Relaxed structures: I-42m Cu2CdSnS4(103) on I-42d CuInSe2(103)

1 cell of Cu2CdSnS4(103) on 1 of CuInSe2(103), with [010] along [010]; the film is strained by +5.0% and +4.1% in the plane and −4.2% along its normal. The learned potential PET-MAD placed the film on the substrate, for up to three pairs of terminations. DFT then relaxed up to 6 Å on each side of the interface, with the rest of the substrate held and the rest of the film rigid, and the same atoms of each slab alone.

The interface (8 Cd, 30 Cu, 14 In, 32 S, 28 Se and 8 Sn atoms), relaxed in r2SCAN+rVV10:
120
Lattice="5.7861 0 0 -2.893 10.4423 0 0 0 60.48" pbc="T T F"
Se 4.511 4.413 7.56
Se 4.524 0.731 8.355
Cu 2.993 5.796 8.425
Cu 3.323 2.751 8.771
In 0.45 9.316 9.5
Se 1.503 6.925 9.676
In -0.106 4.821 9.798
Se 1.427 2.701 10.203
Cu 5.545 0.83 10.509
Se -1.619 9.345 11.068
Cu 2.996 7.281 11.559
Se -1.421 5.368 12.012
In 2.863 3.25 12.296
Se 4.518 1.246 12.682
In 0 9.687 13.118
Se 1.446 7.532 13.423
Cu 0 5.668 13.922
Se 1.272 3.658 14.325
Cu 0 1.649 14.727
Se -1.446 10.227 15.226
In 2.893 8.072 15.531
Se -1.272 6.063 15.933
In 2.893 4.053 16.335
Se 4.34 1.898 16.64
Cu 2.893 0.034 17.14
Se 1.272 8.467 17.542
Cu 0 6.458 17.944
Se 1.446 4.593 18.443
In 0 2.439 18.748
Se 1.621 0.429 19.151
In 2.893 8.862 19.553
Se -1.446 6.707 19.858
Cu 2.893 4.843 20.357
Se 4.165 2.834 20.759
Cu 2.893 0.824 21.162
Se 1.446 9.402 21.661
In 0 7.248 21.966
Se 1.621 5.238 22.368
In 0 3.229 22.77
Se 1.446 1.074 23.075
Cu 2.893 9.652 23.575
Se -1.621 7.643 23.977
Cu 2.891 5.635 24.38
Se 4.329 3.761 24.864
In 2.89 1.598 25.192
Se 1.637 10.04 25.588
In 0.007 8.049 25.967
Se 1.424 5.869 26.285
Cu 0.018 3.967 26.756
Se 1.257 1.963 27.189
Cu 2.86 10.396 27.645
Se -1.391 8.573 28.107
In 2.907 6.466 28.326
Se 4.404 4.355 28.691
In 2.891 2.214 29.22
Se 4.462 0.243 29.627
Cu 0.077 8.85 30.08
S 1.413 6.965 30.347
Cd 0.129 4.719 30.86
S 1.538 2.69 31.233
Cu 0.138 0.875 31.472
S -1.461 9.38 31.69
Sn 3.027 7.367 32.238
S 4.279 5.302 32.734
Cu 2.984 3.367 32.916
S 4.417 1.542 33.14
Cd 0.142 9.879 33.652
S 1.508 7.717 34.113
Cu 0.088 5.871 34.361
S 1.405 3.951 34.575
Sn 0.075 1.935 35.067
S -1.5 10.362 35.583
Cu 2.979 8.419 35.822
S -1.381 6.564 36.052
Cd 3.016 4.419 36.528
S 4.404 2.271 37
Cu 2.982 0.409 37.235
S 1.397 8.914 37.475
Sn 0.095 6.862 37.978
S 1.393 4.81 38.488
Cu 0.086 2.866 38.727
S 1.512 1.011 38.958
Cd 3.016 9.309 39.434
S -1.382 7.16 39.906
Cu 2.982 5.298 40.141
S 4.29 3.361 40.38
Sn 2.988 1.309 40.883
S 1.393 9.699 41.394
Cu 0.086 7.756 41.633
S 1.512 5.9 41.863
Cd 0.123 3.756 42.339
S 1.511 1.607 42.811
Cu -2.804 10.188 43.046
S -1.496 8.251 43.286
Sn 2.988 6.198 43.789
S 4.286 4.146 44.299
Cu 2.979 2.203 44.538
S 4.405 0.347 44.769
Cd 0.123 8.645 45.245
S 1.511 6.497 45.717
Cu 0.089 4.635 45.952
S 1.397 2.698 46.191
Sn 0.095 0.645 46.695
S -1.5 9.036 47.205
Cu 2.979 7.092 47.444
S -1.381 5.237 47.674
Cd 2.976 3.158 48.163
S 4.378 1.005 48.596
Cu 0.076 9.577 48.894
S 1.393 7.657 49.082
Sn 0.041 5.663 49.629
S 1.329 3.606 50.105
Cu -0.025 1.67 50.383
S -1.469 10.284 50.545
Cd 3.03 8.017 51.106
Cu 3.247 3.965 51.184
S -1.432 5.902 51.521
Sn 3.427 0.12 51.859
S 4.356 2.271 52.114
S 1.422 8.717 52.939

The strained slab of I-42m Cu2CdSnS4(103) alone (8 Cd, 16 Cu, 32 S and 8 Sn atoms), relaxed in r2SCAN+rVV10:
64
Lattice="5.7861 0 0 -2.893 10.4423 0 0 0 35.84" pbc="T T F"
S 1.564 6.942 6.576
S 1.747 2.784 7.169
Cu 0.019 8.25 7.243
Cd 0.493 4.829 7.572
S -1.586 9.425 7.993
Cu 0.151 1.893 8.25
Sn 2.992 7.362 8.506
S 4.233 5.307 9.021
Cu 2.757 3.419 9.11
S 4.236 1.609 9.53
Cd 0.083 9.805 9.951
S 1.532 7.711 10.445
Cu 0.045 5.899 10.648
S 1.377 3.986 10.924
Sn 0.058 1.946 11.378
S -1.498 10.379 11.909
Cu 2.98 8.436 12.148
S -1.38 6.581 12.379
Cd 3.018 4.436 12.855
S 4.405 2.288 13.327
Cu 2.983 0.426 13.562
S 1.398 8.931 13.801
Sn 0.097 6.879 14.305
S 1.395 4.827 14.815
Cu 0.087 2.883 15.054
S 1.514 1.028 15.285
Cd 3.018 9.326 15.761
S -1.381 7.177 16.232
Cu 2.983 5.315 16.467
S 4.292 3.378 16.707
Sn 2.99 1.326 17.21
S 1.395 9.716 17.72
Cu 0.087 7.773 17.959
S 1.514 5.917 18.19
Cd 0.125 3.773 18.666
S 1.512 1.625 19.138
Cu -2.803 10.205 19.373
S -1.495 8.268 19.612
Sn 2.99 6.215 20.116
S 4.288 4.163 20.626
Cu 2.98 2.22 20.865
S 4.407 0.364 21.096
Cd 0.125 8.662 21.572
S 1.512 6.514 22.043
Cu 0.09 4.652 22.278
S 1.398 2.715 22.518
Sn 0.097 0.662 23.021
S -1.498 9.053 23.531
Cu 2.98 7.109 23.77
S -1.379 5.254 24.001
Cd 2.978 3.175 24.49
S 4.38 1.022 24.923
Cu 0.077 9.594 25.221
S 1.394 7.673 25.409
Sn 0.042 5.68 25.956
S 1.331 3.623 26.431
Cu -0.024 1.687 26.709
S -1.467 10.301 26.872
Cd 3.031 8.034 27.432
Cu 3.249 3.982 27.511
S -1.431 5.919 27.848
Sn 3.429 0.137 28.186
S 4.357 2.288 28.441
S 1.423 8.734 29.266

The interface (8 Cd, 30 Cu, 14 In, 32 S, 28 Se and 8 Sn atoms), relaxed in r2SCAN+rVV10:
120
Lattice="5.7861 0 0 -2.893 10.4423 0 0 0 60.48" pbc="T T F"
Se 1.65 6.345 7.673
Se 1.608 2.144 8.496
In 0.486 4.49 8.732
Se -1.49 8.426 9.399
In 0.384 0.287 9.725
Cu 2.697 6.506 9.771
Se 4.181 4.542 10.29
Cu 2.765 2.543 10.571
Se 4.184 0.664 11.28
In -0.015 8.8 11.489
Se 1.637 6.852 11.936
In -0.037 4.88 12.342
Se 1.446 2.746 12.616
Cu -0.003 0.86 13.092
Se -1.621 9.291 13.535
Cu 2.893 7.282 13.937
Se -1.446 5.418 14.437
In 2.893 3.263 14.742
Se 4.514 1.254 15.144
In 0 9.687 15.546
Se 1.446 7.532 15.851
Cu 0 5.668 16.351
Se 1.272 3.658 16.753
Cu 0 1.649 17.155
Se -1.446 10.227 17.654
In 2.893 8.072 17.959
Se -1.272 6.063 18.361
In 2.893 4.053 18.764
Se 4.34 1.898 19.069
Cu 2.893 0.034 19.568
Se 1.272 8.467 19.97
Cu 0 6.458 20.372
Se 1.446 4.593 20.872
In 0 2.439 21.177
Se 1.621 0.429 21.579
In 2.893 8.862 21.981
Se -1.446 6.707 22.286
Cu 2.893 4.843 22.785
Se 4.165 2.834 23.187
Cu 2.893 0.824 23.59
Se 1.446 9.402 24.089
In 0 7.248 24.394
Se 1.614 5.233 24.791
In -0.004 3.214 25.202
Se 1.455 1.073 25.498
Cu 2.881 9.671 26.01
Se -1.654 7.634 26.385
Cu 2.87 5.606 26.814
Se 4.356 3.776 27.308
In 2.838 1.662 27.648
Se 1.617 10.092 28.017
In 0.01 8.088 28.324
Se 1.394 5.859 28.704
Cu -0.071 3.927 29.332
Se 1.389 2.056 29.705
Cu 0.078 0.058 30.036
S -1.559 8.58 30.289
Sn 2.992 6.389 30.697
S 4.413 4.44 31.113
Cu 3.029 2.629 31.426
S 4.366 0.726 31.669
Cd 0.178 9.037 32.229
S 1.524 6.871 32.599
Cu 0.08 5.026 32.821
S 1.429 3.137 33.087
Sn 0.1 1.118 33.554
S -1.51 9.511 34.088
Cu 2.959 7.583 34.31
S -1.374 5.751 34.526
Cd 3.038 3.618 35.035
S 4.416 1.476 35.482
Cu 0.083 10.115 35.708
S 1.391 8.178 35.947
Sn 0.089 6.126 36.451
S 1.388 4.074 36.961
Cu 0.08 2.13 37.2
S 1.506 0.275 37.43
Cd 3.011 8.573 37.906
S -1.388 6.425 38.378
Cu 2.976 4.562 38.613
S 4.284 2.625 38.853
Sn 2.983 0.573 39.356
S 1.388 8.963 39.866
Cu 0.08 7.02 40.105
S 1.506 5.164 40.336
Cd 0.118 3.02 40.812
S 1.505 0.872 41.284
Cu 2.976 9.452 41.519
S -1.502 7.515 41.758
Sn 2.983 5.463 42.262
S 4.281 3.41 42.772
Cu 2.973 1.467 43.011
S 1.506 10.054 43.241
Cd 0.118 7.91 43.717
S 1.505 5.761 44.189
Cu 0.083 3.899 44.424
S 1.391 1.962 44.664
Sn -2.804 10.352 45.167
S -1.505 8.3 45.677
Cu 2.973 6.356 45.916
S 4.399 4.501 46.147
Cd 3.011 2.357 46.623
S 4.398 0.208 47.095
Cu 0.083 8.788 47.33
S 1.391 6.851 47.569
Sn 0.064 4.842 48.085
S 1.394 2.825 48.573
Cu 0.044 0.913 48.825
S -1.395 9.518 48.998
Cd 3.028 7.371 49.486
S -1.429 5.215 50.003
Cu 2.854 3.398 50.385
S 4.237 1.473 50.455
Sn 0.064 9.84 50.947
Cu 0.411 5.395 51.266
S 1.225 7.687 51.406
Cd 0.501 2.015 51.88
Cu 2.854 8.867 52.144
S 1.765 4.041 52.268
S -1.434 10.234 52.829

The strained slab of I-42m Cu2CdSnS4(103) alone (8 Cd, 16 Cu, 32 S and 8 Sn atoms), relaxed in r2SCAN+rVV10:
64
Lattice="5.7861 0 0 -2.893 10.4423 0 0 0 35.84" pbc="T T F"
S -1.488 8.499 6.636
S 4.34 4.495 7.442
Sn 3.45 6.66 7.759
S 4.357 0.875 8.006
Cu 3.24 2.807 8.371
Cd 0.149 9.207 8.424
S 1.395 6.919 8.989
Cu -0.031 5.064 9.161
S 1.338 3.158 9.47
Sn 0.042 1.094 9.907
S -1.5 9.547 10.452
Cu 2.932 7.621 10.612
S -1.419 5.755 10.961
Cd 2.999 3.581 11.414
S 4.423 1.483 11.883
Cu 0.084 10.135 12.101
S 1.392 8.198 12.34
Sn 0.09 6.146 12.843
S 1.389 4.093 13.353
Cu 0.081 2.15 13.593
S 1.507 0.295 13.823
Cd 3.012 8.593 14.299
S -1.387 6.444 14.771
Cu 2.977 4.582 15.006
S 4.285 2.645 15.245
Sn 2.984 0.593 15.749
S 1.389 8.983 16.259
Cu 0.081 7.04 16.498
S 1.507 5.184 16.729
Cd 0.119 3.04 17.205
S 1.506 0.891 17.676
Cu 2.977 9.471 17.912
S -1.501 7.534 18.151
Sn 2.984 5.482 18.654
S 4.282 3.43 19.164
Cu 2.974 1.487 19.404
S 1.507 10.074 19.634
Cd 0.119 7.929 20.11
S 1.506 5.781 20.582
Cu 0.084 3.919 20.817
S 1.392 1.982 21.056
Sn -2.803 10.372 21.56
S -1.504 8.319 22.07
Cu 2.974 6.376 22.309
S 4.4 4.521 22.54
Cd 3.012 2.376 23.016
S 4.399 0.228 23.487
Cu 0.084 8.808 23.723
S 1.392 6.871 23.962
Sn 0.065 4.861 24.477
S 1.395 2.845 24.966
Cu 0.045 0.933 25.218
S -1.394 9.538 25.391
Cd 3.029 7.39 25.879
S -1.428 5.234 26.396
S 4.238 1.492 26.848
Cu 2.855 3.418 26.777
Sn 0.065 9.86 27.339
Cu 0.412 5.414 27.658
S 1.226 7.707 27.799
Cd 0.502 2.035 28.272
Cu 2.855 8.887 28.537
S 1.766 4.061 28.66
S -1.433 10.254 29.222

The interface (8 Cd, 30 Cu, 14 In, 32 S, 28 Se and 8 Sn atoms), relaxed in r2SCAN+rVV10:
120
Lattice="5.7861 0 0 -2.893 10.4423 0 0 0 60.48" pbc="T T F"
Se 4.511 4.413 7.612
Se 4.524 0.731 8.407
Cu 2.993 5.796 8.476
Cu 3.323 2.751 8.822
In 0.45 9.316 9.551
Se 1.503 6.925 9.728
In -0.106 4.821 9.849
Se 1.427 2.701 10.254
Cu 5.545 0.83 10.56
Se -1.619 9.345 11.12
Cu 2.996 7.281 11.611
Se -1.421 5.368 12.063
In 2.863 3.25 12.348
Se 4.518 1.246 12.734
In 0 9.687 13.17
Se 1.446 7.532 13.475
Cu 0 5.668 13.974
Se 1.272 3.658 14.376
Cu 0 1.649 14.779
Se -1.446 10.227 15.278
In 2.893 8.072 15.583
Se -1.272 6.063 15.985
In 2.893 4.053 16.387
Se 4.34 1.898 16.692
Cu 2.893 0.034 17.192
Se 1.272 8.467 17.594
Cu 0 6.458 17.996
Se 1.446 4.593 18.495
In 0 2.439 18.8
Se 1.621 0.429 19.202
In 2.893 8.862 19.605
Se -1.446 6.707 19.91
Cu 2.893 4.843 20.409
Se 4.165 2.834 20.811
Cu 2.893 0.824 21.213
Se 1.446 9.402 21.713
In 0 7.248 22.018
Se 1.621 5.238 22.42
In 0 3.229 22.822
Se 1.446 1.074 23.127
Cu 2.893 9.652 23.626
Se -1.621 7.643 24.029
Cu 2.9 5.637 24.419
Se 4.325 3.756 24.92
In 2.903 1.579 25.24
Se 1.631 10.02 25.644
In -0.053 8.065 26.073
Se 1.41 5.873 26.299
Cu 0.034 3.964 26.796
Se 1.258 1.953 27.234
Cu 2.871 10.358 27.713
Se -1.374 8.57 28.242
In 2.858 6.545 28.329
Se 4.359 4.326 28.694
In 2.877 2.051 29.278
Se 4.47 0.169 29.681
S 1.378 6.867 30.339
Sn 0.101 4.826 30.767
S 1.433 2.815 31.265
Cu 0.058 0.938 31.512
S -1.433 9.579 31.703
Cd 3.083 7.476 32.265
S -1.372 5.249 32.654
Cu 2.967 3.422 32.935
S 4.279 1.515 33.161
Sn 0.055 9.916 33.567
S 1.378 7.892 34.132
Cu 0.054 5.98 34.373
S 1.488 4.124 34.598
Cd 0.131 1.957 35.094
S -1.365 10.283 35.539
Cu 2.967 8.488 35.764
S -1.511 6.551 36.004
Sn 2.973 4.499 36.507
S 4.272 2.447 37.017
Cu 2.964 0.503 37.256
S 1.497 9.09 37.487
Cd 0.108 6.946 37.963
S 1.496 4.798 38.435
Cu 0.074 2.935 38.67
S 1.382 0.998 38.909
Sn 2.973 9.388 39.413
S -1.514 7.336 39.923
Cu 2.964 5.393 40.162
S 4.39 3.537 40.392
Cd 3.001 1.393 40.868
S 1.496 9.687 41.34
Cu 0.074 7.825 41.575
S 1.382 5.888 41.815
Sn 0.08 3.836 42.318
S 1.379 1.783 42.828
Cu -2.822 10.282 43.067
S -1.396 8.427 43.298
Cd 3.002 6.283 43.774
S 4.389 4.134 44.246
Cu 2.967 2.272 44.481
S 4.275 0.335 44.72
Sn 0.08 8.725 45.224
S 1.379 6.673 45.734
Cu 0.071 4.729 45.973
S 1.497 2.874 46.204
Cd 0.108 0.73 46.679
S -1.397 9.024 47.151
Cu 2.967 7.161 47.386
S 4.275 5.224 47.626
Sn 2.948 3.215 48.141
S 4.278 1.198 48.63
Cu 0.035 9.729 48.882
S 1.489 7.891 49.055
Cd 0.126 5.744 49.543
S 1.455 3.588 50.06
Cu -0.048 1.771 50.441
S -1.558 10.288 50.511
Sn 2.948 8.213 51.003
Cu 3.294 3.768 51.322
S -1.677 6.06 51.463
Cd 3.385 0.388 51.936
Cu -0.049 7.24 52.201
S 4.649 2.414 52.324
S 1.45 8.607 52.886
